Relaxed crystal structures

BiTiO3Cl (C2/m), relaxed in HSE06:
{"group": "C2/m", "cell": {"a": 9.583, "b": 3.862, "c": 10.976, "beta": 107.4}, "sites": [["Bi", "4i", 0.2366, 0, 0.2162], ["Ti", "4i", 0.375, 0, 0.5614], ["O", "4i", 0.1661, 0, 0.4458], ["O", "4i", 0.3317, 0, 0.7155], ["O", "4i", 0.4208, 0, 0.3872], ["Cl", "4i", 0.1009, 0, 0.8875]]}

BiTiO3Cl (Pnma), relaxed in HSE06:
{"group": "Pnma", "cell": {"a": 10.37, "b": 5.565, "c": 6.72}, "sites": [["Bi", "4c", 0.1489, 0.25, 0.3689], ["Ti", "4c", 0.0271, 0.25, 0.9173], ["O", "4c", 0.1367, 0.25, 0.7334], ["O", "8d", 0.0895, 0.0164, 0.1239], ["Cl", "4c", 0.3978, 0.25, 0.0531]]}

BiTiO3Br (C2/m), relaxed in HSE06:
{"group": "C2/m", "cell": {"a": 9.568, "b": 3.881, "c": 12.064, "beta": 105.25}, "sites": [["Bi", "4i", 0.249, 0, 0.2449], ["Ti", "4i", 0.3715, 0, 0.5552], ["O", "4i", 0.1683, 0, 0.4515], ["O", "4i", 0.3227, 0, 0.6937], ["O", "4i", 0.426, 0, 0.3981], ["Br", "4i", 0.0934, 0, 0.8726]]}

BiTiO3Br (Pnma), relaxed in HSE06:
{"group": "Pnma", "cell": {"a": 7.673, "b": 5.502, "c": 10.539}, "sites": [["Bi", "4c", 0.1511, 0.25, 0.1286], ["Ti", "4c", 0.0672, 0.25, 0.4668], ["O", "4c", 0.2012, 0.25, 0.3335], ["O", "8d", 0.1269, 0.5212, 0.5704], ["Br", "4c", 0.0182, 0.25, 0.8553]]}

BiTiO3Cl (Pnma), relaxed in HSE06:
{"group": "Pnma", "cell": {"a": 7.351, "b": 5.463, "c": 10.49}, "sites": [["Bi", "4c", 0.1376, 0.25, 0.131], ["Ti", "4c", 0.0709, 0.25, 0.4675], ["O", "4c", 0.2122, 0.25, 0.3337], ["O", "8d", 0.1304, 0.5211, 0.5727], ["Cl", "4c", 0.0156, 0.25, 0.8674]]}
